Relaxed structures: amorphous SiO2/HfO2 with an oxide layer of 75% Zr and 25% V

Each slab has the added oxide between SiO2 below and HfO2 above. Learned potentials melted, quenched and relaxed it. DFT then relaxed only its middle, for up to 12 steps.

A slab (Hf24O113Si24V2Zr6), relaxed in r2SCAN:
169
Lattice="10.5 0 0 0 10.5 0 0 0 29" pbc="T T F"
O 9.397 2.346 5.014
O 0.727 4.237 5.048
O 8.346 4.826 5.021
Si 9.644 3.925 5.416
O 1.41 1.772 5.484
O 10.32 10.194 5.505
O 6.551 6.678 5.628
O 3.377 3.662 5.692
Si 10.37 1.303 5.8
Si 1.814 3.294 5.894
O 2.364 9.515 6.009
Si 7.235 5.285 6.138
O 4.699 8.564 6.233
O 6.019 4.172 6.283
Si 0.819 9.331 6.46
O 4.219 6.012 6.553
Si 5.361 7.169 6.62
Si 4.443 4.417 6.676
O 0.429 7.787 6.788
O 9.6 4.135 7.003
Si 3.451 9.07 7.137
O 9.992 1.498 7.382
O 1.483 3.366 7.492
O 7.773 5.666 7.647
O 2.749 7.837 7.975
O 0.869 9.965 7.96
Si 0.24 4.218 8.122
Si 1.226 7.245 8.137
O 5.928 7.349 8.148
O 4.053 10.207 8.14
O 4.112 3.984 8.2
O 0.948 5.666 8.233
Si 10.428 0.563 8.635
Si 6.944 6.308 8.849
O 9.049 10.406 9.169
O 9.922 3.838 9.431
O 6.434 0.143 9.461
O 0.678 7.863 9.538
Si 4.88 10.19 9.55
O 6.27 5.09 9.737
O 0.757 1.201 9.843
Si 3.587 4.034 9.761
O 2.066 3.423 9.958
Si 7.887 0.489 10.128
O 7.864 6.801 10.11
O 8.129 2.091 10.299
O 4.682 8.761 10.33
O 3.414 5.503 10.426
O 4.109 0.65 10.582
Si 9.15 3.274 10.729
O 4.462 3.151 10.838
Si 1.257 2.346 10.873
Si 7.228 5.538 11.019
Si 0.9 8.036 11.122
O 8.323 4.442 11.448
O 2.21 9.029 11.45
Si 3.922 1.85 11.634
O 8.048 10.341 11.582
O 10.411 2.817 11.656
O 1.363 6.604 11.717
Si 3.776 8.68 11.671
O 10.042 8.562 11.789
Si 2.829 5.923 11.896
O 2.332 1.848 11.965
O 6.367 5.999 12.24
O 3.876 7.172 12.288
Si 8.79 9.279 12.562
O 4.673 9.367 12.91
O 4.665 1.502 13.032
O 2.715 4.85 13.065
O 7.591 8.326 13.059
Zr 5.944 7.322 13.595
O 9.47 10.051 13.818
Si 4.766 0.167 13.95
O 4.821 5.715 14.343
O 6.448 3.634 14.58
O 6.17 0.234 14.772
O 3.473 10.459 14.948
O 7.13 6.316 14.955
Zr 2.88 5.094 15.102
O 2.674 7.06 15.078
O 2.101 3.066 15.348
V 6.101 5.058 15.411
O 5.354 8.455 15.606
O 9.003 2.97 15.654
Zr 9.823 9.981 15.734
O 8.057 8.624 15.911
O 0.876 8.812 16.007
Hf 7.046 2.414 16.115
V 6.658 9.466 16.146
Zr 2.801 8.655 16.15
O 0.599 1.015 16.294
Zr 3.093 1.595 16.296
O 4.907 2.134 16.285
O 8.027 0.568 16.412
Zr 0.19 3.13 16.497
O 1.294 5.088 16.628
O 4.449 5.074 16.56
O 7.041 4.497 16.935
O 2.698 10.333 17.588
O 6.455 9.702 17.886
O 2.05 2.371 18.006
O 3.027 7.556 17.983
O 6.84 2.064 18.117
O 9.778 4.371 18.093
O 9.768 9.756 18.105
O 6.317 7.034 18.22
O 9.763 1.817 18.282
Hf 4.493 5.968 18.35
O 9.64 6.874 18.327
Hf 0.969 0.514 18.447
Hf 8.09 0.46 18.545
Hf 0.887 5.646 18.541
Hf 7.891 5.651 18.549
O 2.899 4.913 18.971
O 5.689 4.689 19.242
Hf 9.787 8.308 19.736
Hf 6.274 2.954 19.818
Hf 2.604 3.121 19.816
Hf 9.695 3.113 19.827
Hf 6.241 8.403 19.765
Hf 2.935 8.521 19.834
O 1.12 9.5 19.804
O 4.583 9.545 19.901
O 8.027 4.226 19.953
O 8.004 9.471 19.951
O 0.835 4.261 20.069
O 1.033 1.687 20.24
O 4.42 2.179 20.16
O 1.022 7.015 20.166
O 4.463 7.018 20.236
O 8.034 1.665 20.288
O 7.966 6.953 20.253
O 2.746 2.896 21.903
O 6.247 2.898 21.904
O 9.74 2.9 21.905
O 2.746 8.148 21.915
O 6.247 8.15 21.916
O 9.739 8.151 21.917
O 2.748 0.369 22.1
O 6.249 0.37 22.104
O 9.747 0.372 22.104
O 2.748 5.623 22.107
O 6.25 5.623 22.108
O 9.749 5.625 22.111
Hf 0.998 1.485 22.386
Hf 4.5 1.484 22.386
Hf 7.997 1.488 22.389
Hf 0.998 6.737 22.4
Hf 4.5 6.736 22.4
Hf 7.998 6.741 22.403
Hf 2.748 4.147 23.489
Hf 6.249 4.147 23.491
Hf 9.748 4.149 23.492
Hf 2.748 9.403 23.495
Hf 6.248 9.402 23.498
Hf 9.747 9.404 23.499
O 0.999 0.05 23.917
O 4.497 0.05 23.918
O 7.998 0.052 23.92
O 0.997 2.855 23.857
O 4.498 2.854 23.858
O 7.996 2.855 23.864
O 1.002 5.295 23.923
O 4.498 5.294 23.922
O 8 5.296 23.924
O 0.995 8.108 23.87
O 4.497 8.107 23.872
O 7.995 8.108 23.878

A slab (Hf24O113Si24V2Zr6), relaxed in r2SCAN:
169
Lattice="10.5 0 0 0 10.5 0 0 0 30" pbc="T T F"
O 9.19 0.723 5.513
O 6.332 1.3 5.492
O 3.861 0.31 5.655
O 1.359 10.039 5.739
O 3.289 8.157 5.919
O 3.444 5.372 6.071
Si 7.74 1.018 6.266
Si 4.929 1.329 6.346
Si 2.856 9.693 6.301
Si 10.483 0.13 6.384
O 4.402 2.863 6.426
Si 3.821 6.833 6.698
O 5.456 6.79 6.715
Si 3.469 4.04 7.021
O 7.414 4.981 6.985
O 7.447 10.14 7.048
O 1.947 3.514 7.071
O 8.003 7.577 7.081
O 9.841 3.925 7.219
O 0.426 1.409 7.254
O 7.867 2.301 7.253
O 9.927 9.384 7.257
Si 6.879 6.454 7.41
Si 0.567 2.962 7.645
Si 8.284 3.799 7.681
Si 8.409 9.022 7.686
O 5.157 0.792 7.879
O 3.045 9.826 7.931
O 3.082 6.84 8.176
O 3.98 4.497 8.526
O 5.314 8.679 8.699
Si 4.472 10.071 8.705
O 6.716 6.516 9.029
O 0.556 2.949 9.263
O 8.104 3.951 9.272
Si 3.349 5.765 9.34
O 8.279 9.181 9.278
Si 5.651 7.466 9.748
O 1.974 5.448 10.049
O 4.069 0.016 10.177
O 4.471 6.507 10.292
Si 0.662 2.334 10.739
O 1.517 0.944 10.816
Si 8.714 3.858 10.816
O 9.658 5.234 10.943
Si 7.883 8.867 10.851
O 6.438 8.119 10.961
O 9.587 2.489 11.126
O 9.207 7.976 11.126
Si 3.055 0.527 11.31
O 3.722 1.892 11.851
O 1.45 3.293 11.857
Si 9.287 6.579 11.886
Zr 1.503 5.557 11.974
O 2.631 7.313 11.998
O 7.781 3.929 12.149
O 3.635 4.515 12.129
O 7.587 9.859 12.135
O 3.094 9.903 12.444
Si 2.989 3.112 12.579
O 7.864 6.434 12.577
O 0.038 6.54 12.859
Si 2.303 8.59 12.987
O 0.77 9.096 13.008
Si 7.443 5.056 13.333
Zr 4.262 6.21 13.336
O 5.875 5.078 13.486
Si 6.9 9.481 13.654
O 2.312 5.436 13.847
O 5.728 8.347 13.863
O 2.666 2.67 14.109
O 6.282 0.348 14.326
O 10.095 1.303 14.292
O 2.917 8.007 14.359
Zr 10.081 9.773 14.392
O 8.243 9.089 14.479
O 8.31 5.122 14.713
O 7.697 2.341 15.229
O 4.329 6.194 15.273
O 5.042 2.484 15.393
Si 6.322 1.456 15.528
V 9.395 2.215 15.589
O 0.23 6.236 15.594
V 3.34 2.693 15.762
Zr 2.208 6 15.771
Zr 4.775 8.169 15.833
O 10.073 3.77 15.903
Si 9.432 5.321 15.912
O 0.593 9.35 15.953
O 3.78 9.779 16.347
O 2.876 4.178 16.411
O 2.716 1.586 16.812
O 9.665 1.301 16.923
O 6.39 0.941 17.009
O 6.176 7.602 17.005
O 2.845 7.436 17.051
Zr 2.054 9.433 17.205
O 8.952 5.783 17.369
O 1.265 0.22 18.642
O 1.194 5.623 18.689
O 4.589 2.879 18.758
O 4.55 5.695 18.75
O 1.094 8.186 18.765
O 8.167 0.216 18.867
O 4.55 0.394 18.947
O 1.077 2.763 18.875
O 8.143 2.758 18.852
Hf 9.918 6.762 18.939
Hf 6.17 7.026 18.909
O 8.146 7.85 18.945
Hf 6.391 1.366 18.992
O 4.461 8.225 18.995
Hf 9.829 1.455 19.097
Hf 2.905 1.588 19.157
Hf 2.877 6.758 19.191
O 6.64 5.234 19.928
Hf 4.697 4.207 20.194
O 9.695 5.207 20.172
Hf 1.092 4.169 20.264
Hf 8.082 3.952 20.432
Hf 8.136 9.322 20.352
O 2.872 5.181 20.515
Hf 1.109 9.398 20.462
Hf 4.603 9.54 20.494
O 6.406 10.479 20.536
O 9.925 10.486 20.525
O 2.79 0.023 20.61
O 9.87 2.733 20.785
O 2.874 2.765 20.77
O 6.322 2.779 20.761
O 2.747 7.97 20.828
O 6.324 8.015 20.764
O 9.935 7.951 20.761
O 1.104 1.013 22.41
O 4.601 1.014 22.412
O 8.103 1.013 22.411
O 1.105 6.264 22.414
O 4.602 6.263 22.415
O 8.1 6.265 22.415
O 1.101 3.535 22.603
O 4.602 3.535 22.608
O 8.103 3.535 22.606
O 1.102 8.785 22.605
O 4.605 8.787 22.604
O 8.101 8.785 22.609
Hf 2.851 2.417 22.896
Hf 6.352 2.418 22.896
Hf 9.852 2.417 22.895
Hf 2.853 7.668 22.898
Hf 6.351 7.666 22.901
Hf 9.852 7.667 22.9
Hf 1.103 5.001 23.993
Hf 4.601 5.001 23.997
Hf 8.102 5.001 23.994
Hf 1.103 10.252 23.992
Hf 4.604 10.252 23.993
Hf 8.103 10.251 23.994
O 2.851 1.041 24.368
O 6.353 1.035 24.363
O 9.852 1.037 24.364
O 2.849 3.85 24.422
O 6.353 3.846 24.425
O 9.853 3.848 24.423
O 2.852 6.292 24.371
O 6.349 6.287 24.371
O 9.852 6.288 24.369
O 2.853 9.101 24.421
O 6.351 9.095 24.43
O 9.853 9.098 24.426

A slab (Hf24O113Si24V2Zr6), relaxed in r2SCAN:
169
Lattice="10.5 0 0 0 10.5 0 0 0 29" pbc="T T F"
O 3.067 4.83 5.036
O 4.667 7.1 5.105
O 5.625 4.54 5.156
O 2.52 8.545 5.232
O 5.421 1.825 5.417
O 1.335 2.779 5.446
O 4.965 9.688 5.549
O 0.708 10.421 5.489
Si 4.436 5.567 5.55
O 0.04 7.7 5.566
O 9.241 5.176 5.677
Si 4.02 8.399 5.841
O 3.071 0.876 5.938
O 7.597 3.036 5.915
Si 1.106 8.886 5.949
Si 5.995 3.208 6.021
Si 1.522 1.25 6.052
Si 2.011 4.146 6.078
Si 4.64 0.647 6.183
Si 10.241 6.297 6.344
O 1.077 5.396 6.532
Si 8.636 4.002 6.646
O 4.352 5.691 7.171
O 9.753 3.099 7.387
O 2.792 3.655 7.432
O 5.402 3.393 7.545
O 3.855 8.33 7.471
O 1.115 1.322 7.597
O 1.316 8.785 7.576
O 5.012 0.699 7.767
O 7.817 4.798 7.802
O 9.558 6.74 7.764
Si 4.153 4.334 8.03
Si 10.461 2.067 8.405
Si 2.661 8.774 8.493
Si 8.626 5.834 8.732
O 9.498 0.989 9.179
O 3.048 10.159 9.211
Si 4.522 0.352 9.283
O 0.695 2.979 9.557
O 4.239 4.688 9.558
O 2.461 7.604 9.554
O 9.577 4.965 9.666
O 7.679 6.601 9.746
O 5.612 9.79 9.838
O 4.332 1.599 10.332
Si 0.31 4.304 10.407
O 1.493 5.393 10.545
Si 9.37 0.278 10.644
O 10.305 9.44 10.803
Si 2.245 6.778 10.901
O 7.838 10.416 11.019
Si 4.514 5.056 11.102
Si 6.475 9.528 11.182
Si 7.261 6.469 11.32
O 6.059 5.375 11.406
O 3.676 6.368 11.524
O 6.821 8.005 11.517
Si 3.736 2.185 11.749
O 9.975 1.293 11.765
O 2.157 1.837 11.909
O 3.945 3.775 11.875
O 10.305 3.94 11.887
O 1.509 7.744 11.958
Si 0.454 8.925 12.218
O 5.493 9.905 12.398
O 8.343 6.02 12.459
Si 0.841 1.291 12.678
O 4.551 1.683 13.041
O 1.108 10.208 13.011
O 9.828 8.343 13.194
Si 5.175 0.342 13.663
Zr 9.749 3.798 13.713
O 0.433 2.212 13.965
O 6.745 7.34 14.068
Zr 8.772 7.075 14.207
O 6.619 0.577 14.373
O 10.443 5.521 14.409
O 4.079 10.217 14.678
O 8.052 3.695 14.915
O 4.011 7.421 14.896
V 5.633 7.367 15.317
O 4.867 3.786 15.413
O 8.701 8.917 15.491
O 1.4 7.998 15.698
O 2.275 5.027 15.879
Zr 7.364 10.393 16.037
Zr 3.366 9.044 16.082
Hf 0.666 6.193 16.233
O 9.073 6.418 16.215
O 5.783 8.871 16.186
O 5.916 6.001 16.317
Zr 6.803 3.685 16.375
V 3.507 3.951 16.375
Hf 10.493 9.439 16.406
O 1.8 10.428 16.366
O 9.193 0.665 16.544
O 6.029 1.747 16.751
O 2.834 2.469 16.752
O 3.919 7.654 17.838
O 10.438 7.882 17.781
O 8.005 2.795 17.909
O 4.213 4.624 17.91
O 0.117 5.223 17.998
O 3.838 10.213 17.96
Hf 2.043 0.982 18.126
O 7.232 5.088 18.114
O 7.198 7.657 18.189
O 7.231 10.484 18.239
Hf 8.888 6.516 18.32
O 0.237 10.294 18.3
Hf 5.504 6.475 18.4
Hf 5.35 1.087 18.526
O 0.549 2.321 18.515
Hf 9.177 1.247 18.596
O 3.504 2.007 19.14
Zr 0.245 3.996 19.621
Hf 3.675 8.85 19.648
O 5.806 2.661 19.681
Hf 7.472 3.788 19.695
Hf 7.251 9.02 19.732
Hf 3.953 3.816 19.781
Hf 0.344 8.851 19.757
O 2.001 7.806 19.86
O 5.454 7.851 19.949
O 9.037 7.863 19.912
O 2.075 10.384 20.047
O 9.103 2.654 20.125
O 2.113 4.649 20.109
O 5.516 5.19 20.13
O 9.037 5.228 20.085
O 5.524 10.364 20.166
O 8.974 10.409 20.174
O 0.305 3.975 21.825
O 3.803 3.973 21.826
O 7.303 3.974 21.824
O 0.304 9.225 21.823
O 3.803 9.223 21.824
O 7.304 9.224 21.822
O 0.306 1.252 22.018
O 3.805 1.251 22.019
O 7.304 1.25 22.017
O 0.305 6.501 22.018
O 3.804 6.5 22.021
O 7.305 6.5 22.017
Hf 2.054 0.138 22.308
Hf 5.554 0.138 22.307
Hf 9.055 0.138 22.306
Hf 2.054 5.387 22.31
Hf 5.554 5.387 22.309
Hf 9.055 5.387 22.309
Hf 0.305 2.723 23.407
Hf 3.805 2.722 23.409
Hf 7.305 2.723 23.408
Hf 0.305 7.974 23.408
Hf 3.806 7.973 23.409
Hf 7.305 7.973 23.405
O 2.055 1.576 23.832
O 5.555 1.577 23.832
O 9.054 1.576 23.831
O 2.052 4.018 23.785
O 5.554 4.019 23.784
O 9.054 4.016 23.781
O 2.054 6.827 23.834
O 5.556 6.828 23.831
O 9.055 6.826 23.833
O 2.052 9.268 23.782
O 5.555 9.268 23.781
O 9.053 9.267 23.779

A slab (Hf24O113Si24V2Zr6), relaxed in r2SCAN:
169
Lattice="10.5 0 0 0 10.5 0 0 0 29" pbc="T T F"
O 4.816 9.271 5.008
O 5.303 1.534 5.134
O 2.946 6.941 5.231
O 7.318 10.379 5.219
O 1.127 8.597 5.322
O 5.71 4.229 5.435
Si 5.718 0.02 5.582
O 1.994 0.681 5.651
O 5.503 6.865 5.716
Si 4.252 7.87 5.724
O 0.053 6.23 5.798
O 7.854 5.862 5.934
Si 1.434 7.113 5.917
O 9.991 10.393 5.925
Si 5.011 2.874 6.016
O 3.381 3.003 5.982
O 0.699 2.908 6.091
Si 8.499 0.38 6.231
O 8.59 2.023 6.209
Si 6.28 5.552 6.222
Si 1.025 9.971 6.15
Si 2.096 2.129 6.407
Si 9.253 5.872 6.766
Si 9.8 2.844 6.938
O 5.594 0.103 7.205
O 3.852 8.416 7.191
O 9.397 4.352 7.305
O 1.685 7.072 7.536
O 5.571 2.79 7.561
O 1.512 9.627 7.68
O 8.112 10.235 7.674
O 6.005 5.307 7.823
O 2.183 1.842 8.012
O 9.069 6.907 8.029
Si 2.499 8.381 8.072
O 10.091 1.973 8.275
Si 6.66 10.375 8.386
Si 5.738 3.947 8.699
Si 0.985 2.105 9.147
O 6.118 9.121 9.243
O 7.051 1.062 9.463
O 4.393 4.162 9.512
O 7 3.647 9.608
Si 8.7 6.599 9.578
O 2.793 8.226 9.638
O 0.874 3.619 9.747
O 7.115 6.805 9.949
O 9.216 5.17 10.011
Si 7.527 2.33 10.389
O 9.518 7.69 10.446
O 1.016 1.189 10.491
Si 6.28 8.098 10.47
Si 10.121 4.046 10.727
O 9.073 2.739 10.797
Si 4.023 4.502 11.034
O 3.026 5.778 10.961
Si 3.188 7.439 11
O 4.833 7.757 11.149
O 9.864 10.018 11.416
Si 9.063 8.664 11.613
O 7.342 8.793 11.568
O 6.666 2.143 11.728
O 3.449 3.164 11.722
Si 0.452 0.613 11.916
O 5.268 4.873 12.026
O 0.274 4.687 12.065
O 2.091 7.647 12.148
O 1.743 0.078 12.719
Zr 5.052 2.467 12.757
O 10.11 1.456 13.054
Zr 1.601 5.842 13.121
O 9.149 8.134 13.137
O 4.269 0.738 13.264
O 7.712 0.264 13.572
Si 2.867 0.228 13.883
Hf 7.492 8.864 13.907
Zr 5.339 5.54 14.02
O 3.502 6.39 13.991
Si 8.857 1.292 14.085
O 8.077 2.708 14.236
O 5.408 3.558 14.34
O 2.3 4.097 14.333
O 6.076 7.536 14.28
O 0.657 6.54 14.647
O 3.138 9.322 14.602
O 2.374 1.33 15.009
O 7.24 5.36 15.058
O 9.283 0.754 15.57
V 2.299 3.002 15.619
V 7.427 3.681 15.552
Zr 3.659 7.714 15.596
O 7.973 8.794 15.827
O 4.988 6.022 16.1
O 0.951 3.276 16.536
O 8.744 3.757 16.548
Zr 0.118 6.964 16.508
Hf 6.825 7.042 16.489
O 6.235 3.181 16.668
O 5.209 8.555 16.662
O 3.428 3.35 16.926
O 8.749 6.412 16.923
O 2.128 7.93 16.867
Hf 8.866 10.193 17.15
O 10.247 8.73 17.416
O 0.405 5.6 17.878
O 7.066 0.341 18.038
Zr 5.121 4.222 18.043
O 0.053 0.512 18.11
O 6.685 5.609 18.053
O 3.422 5.456 18.209
Hf 1.567 9.414 18.312
O 3.494 10.293 18.251
Hf 1.751 4.206 18.409
Hf 8.911 4.756 18.384
O 7.177 8.17 18.401
Hf 5.508 9.43 18.424
O 7.605 3.285 19.062
O 10.294 3.446 19.101
O 4.969 2.556 19.229
O 2.067 2.485 19.376
O 4.949 7.939 19.64
O 1.915 8.045 19.578
Hf 3.517 1.207 19.746
Hf 6.971 1.608 19.701
Hf 0.1 1.599 19.77
Hf 3.277 6.662 19.826
Hf 6.733 6.708 19.795
O 8.49 5.72 20.102
O 1.661 0.162 20.183
O 5.337 0.178 20.185
O 8.748 0.694 20.171
O 1.903 5.208 20.233
O 5.196 5.387 20.185
O 3.461 1.417 21.864
O 6.957 1.413 21.866
O 10.462 1.412 21.87
O 3.463 6.666 21.872
O 6.959 6.663 21.875
O 10.459 6.662 21.875
O 3.456 4.14 22.067
O 6.957 4.138 22.066
O 10.462 4.135 22.066
O 3.457 9.391 22.07
O 6.96 9.385 22.065
O 10.459 9.387 22.061
Hf 1.708 0.003 22.351
Hf 5.21 0 22.352
Hf 8.708 0.001 22.352
Hf 1.709 5.251 22.359
Hf 5.208 5.253 22.36
Hf 8.711 5.252 22.357
Hf 6.957 2.665 23.45
Hf 3.458 2.663 23.452
Hf 10.459 2.666 23.453
Hf 3.458 7.916 23.456
Hf 6.96 7.914 23.457
Hf 10.459 7.918 23.454
O 1.716 1.37 23.825
O 5.21 1.37 23.824
O 8.702 1.373 23.822
O 1.715 6.623 23.828
O 5.209 6.62 23.834
O 8.711 6.622 23.83
O 1.707 3.81 23.885
O 5.205 3.81 23.88
O 8.71 3.812 23.877
O 1.704 9.063 23.879
O 5.21 9.06 23.878
O 8.71 9.064 23.878

A slab (Hf24O113Si24V2Zr6), relaxed in r2SCAN:
169
Lattice="10.5 0 0 0 10.5 0 0 0 29" pbc="T T F"
O 3.835 1.949 5.045
O 5.42 7.312 5.044
O 4.566 9.791 5.127
O 7.179 9.641 5.205
O 4.214 4.76 5.292
O 2.009 0.063 5.478
O 0.617 8.298 5.535
O 9.753 10.49 5.537
O 2.869 7.014 5.583
Si 5.799 8.831 5.61
Si 3.579 0.453 5.688
O 0.619 5.64 5.671
Si 4.319 6.324 5.787
O 7.817 1.751 5.894
Si 3.627 3.347 5.891
Si 8.202 0.136 6.017
Si 0.658 9.84 6.033
O 2.006 3.444 6.069
Si 1.352 7.005 6.131
O 9.778 3.491 6.179
Si 0.667 4.243 6.501
Si 8.435 2.931 6.879
O 5.976 8.555 7.203
O 3.978 0.544 7.266
O 4.425 3.103 7.287
O 7.401 4.099 7.402
O 4.625 6.351 7.39
O 0.725 9.852 7.642
O 8.092 10.269 7.612
O 1.272 7.04 7.765
Si 4.677 1.736 8.125
O 0.771 4.534 8.1
O 8.822 2.155 8.246
Si 5.634 7.336 8.216
O 6.238 1.427 8.449
Si 1.127 8.52 8.589
Si 7.788 0.97 8.66
O 6.863 6.361 8.666
Si 7.184 4.809 8.907
O 2.619 8.732 9.168
O 2.583 3.591 9.538
Si 1.6 4.84 9.458
O 3.997 1.531 9.568
O 4.915 7.741 9.569
O 2.61 6.107 9.669
O 5.96 4.235 9.849
O 8.536 4.737 9.783
Si 3.364 7.516 9.948
O 0.193 8.312 9.9
O 7.999 0.688 10.245
Si 3.146 2.485 10.528
O 0.515 4.808 10.645
Si 9.503 4.389 11.041
O 1.909 1.761 11.244
O 9.352 2.763 11.276
Si 5.657 3.786 11.408
Si 8.088 1.783 11.472
O 3.417 7.709 11.524
Si 0.128 8.534 11.532
O 4.17 3.144 11.586
O 6.727 2.596 11.672
O 9.052 8.453 11.894
O 0.812 9.974 11.873
O 9.167 5.149 12.408
O 1.005 7.457 12.429
Si 1.56 0.781 12.471
O 5.688 4.875 12.588
O 5.553 9.832 12.623
O 8.239 0.832 12.794
Si 2.587 7.267 12.829
Zr 7.623 9.339 12.95
O 3.034 0.474 13.133
O 3.059 5.886 13.477
O 0.637 1.476 13.578
V 4.209 9.815 13.682
O 3.163 8.436 13.847
O 8.606 3.112 14.297
Zr 4.728 5.076 14.378
Zr 9.273 5.102 14.408
O 6.802 8.429 14.418
O 9.278 9.69 14.355
Hf 9.433 1.295 14.552
O 8.92 7.083 14.896
O 7.02 5.25 14.971
O 0.586 5.305 15.057
O 4.661 10.145 15.263
Si 9.578 8.486 15.425
O 5.132 3.374 15.573
O 5.087 6.6 15.561
O 0.584 8.244 15.83
O 7.792 1.358 15.943
Hf 7.195 3.336 15.86
Zr 6.99 7.194 15.946
O 3.212 5.096 16.274
O 10.305 1.238 16.413
Zr 1.425 6.461 16.445
O 8.783 4.382 16.535
O 3.093 8.016 16.554
O 8.526 8.816 16.628
O 3.164 1.316 16.719
Zr 3.945 9.611 17.17
Hf 3.796 3.279 17.277
Hf 4.301 6.472 17.502
O 5.524 8.151 17.475
Hf 1.42 1.272 17.617
Hf 8.609 1.293 17.806
O 0.05 6.097 17.869
O 7.178 2.923 17.958
O 1.852 3.224 17.991
O 7.846 6.665 17.95
O 2.057 9.929 18.148
O 5.099 4.752 18.235
O 2.521 6.497 18.372
O 7.228 10.287 18.366
Hf 8.768 4.878 18.512
Hf 8.455 8.496 18.638
O 9.708 2.745 18.707
O 9.781 10.363 18.672
O 4.408 2.409 18.944
O 4.769 10.069 19.27
Hf 6.025 3.278 19.64
Hf 1.04 6.493 19.73
O 10.076 8.077 19.703
Hf 0.833 3.332 19.833
Hf 0.865 9.753 19.815
O 1.404 1.308 19.877
V 6.284 10.207 19.881
O 10.104 4.95 20.023
O 7.415 4.684 20.086
O 6.924 1.38 20.244
O 7.165 8.64 20.208
O 2.127 4.799 20.314
O 2.068 8.261 20.319
O 0.83 3.091 21.897
O 6.075 3.107 21.895
O 0.834 6.594 21.898
O 6.079 6.596 21.896
O 0.827 10.1 21.891
O 6.077 10.094 21.888
O 3.354 3.101 22.095
O 8.604 3.1 22.09
O 3.357 6.598 22.091
O 8.609 6.594 22.085
O 3.354 10.099 22.083
O 8.601 10.096 22.095
Hf 2.239 1.348 22.377
Hf 7.492 1.348 22.377
Hf 2.241 4.849 22.383
Hf 7.488 4.849 22.38
Hf 2.241 8.349 22.375
Hf 7.49 8.344 22.377
Hf 4.825 3.1 23.481
Hf 10.075 3.096 23.479
Hf 4.826 6.599 23.481
Hf 10.074 6.594 23.478
Hf 4.825 10.098 23.471
Hf 10.077 10.095 23.476
O 6.117 1.35 23.844
O 6.119 8.349 23.848
O 0.868 8.351 23.845
O 0.868 1.343 23.851
O 3.678 1.347 23.902
O 8.928 1.349 23.904
O 0.868 4.844 23.853
O 8.927 4.849 23.907
O 3.677 4.852 23.912
O 6.119 4.851 23.855
O 8.928 8.341 23.904
O 3.678 8.352 23.902
